Relaxed crystal structures

SmBO3 (Pnma), relaxed in HSE06:
{"group": "Pmcn", "cell": {"a": 5.003, "b": 7.962, "c": 5.679}, "sites": [["Sm", "4c", 0.25, 0.4147, 0.7588], ["B", "4c", 0.25, 0.7633, 0.9198], ["O", "4c", 0.25, 0.9334, 0.905], ["O", "8d", 0.4854, 0.6761, 0.9143]]}

ScBO3 (C2/c), relaxed in HSE06:
{"group": "C2/c", "cell": {"a": 10.742, "b": 6.219, "c": 9.166, "beta": 112.4}, "sites": [["Sc", "4c", 0.25, 0.25, 0], ["Sc", "8f", 0.0869, 0.2422, 0.4994], ["B", "4e", 0, 0.8316, 0.25], ["B", "8f", 0.123, 0.4581, 0.2448], ["O", "4e", 0, 0.355, 0.25], ["O", "8f", 0.0513, 0.0577, 0.897], ["O", "8f", 0.1131, 0.3042, 0.7473], ["O", "8f", 0.1257, 0.4051, 0.0928], ["O", "8f", 0.2281, 0.4012, 0.3909]]}

ScBO3 (C2/c), relaxed in r2SCAN:
{"group": "C2/c", "cell": {"a": 11.604, "b": 6.812, "c": 8.728, "beta": 115.71}, "sites": [["Sc", "4c", 0.25, 0.25, 0], ["Sc", "8f", 0.0704, 0.2851, 0.5001], ["B", "4e", 0, 0.9443, 0.25], ["B", "8f", 0.1913, 0.4008, 0.2774], ["O", "4e", 0, 0.1459, 0.25], ["O", "8f", 0.053, 0.8472, 0.4053], ["O", "8f", 0.0852, 0.4579, 0.1379], ["O", "8f", 0.2076, 0.446, 0.4389], ["O", "8f", 0.2841, 0.2963, 0.2561]]}
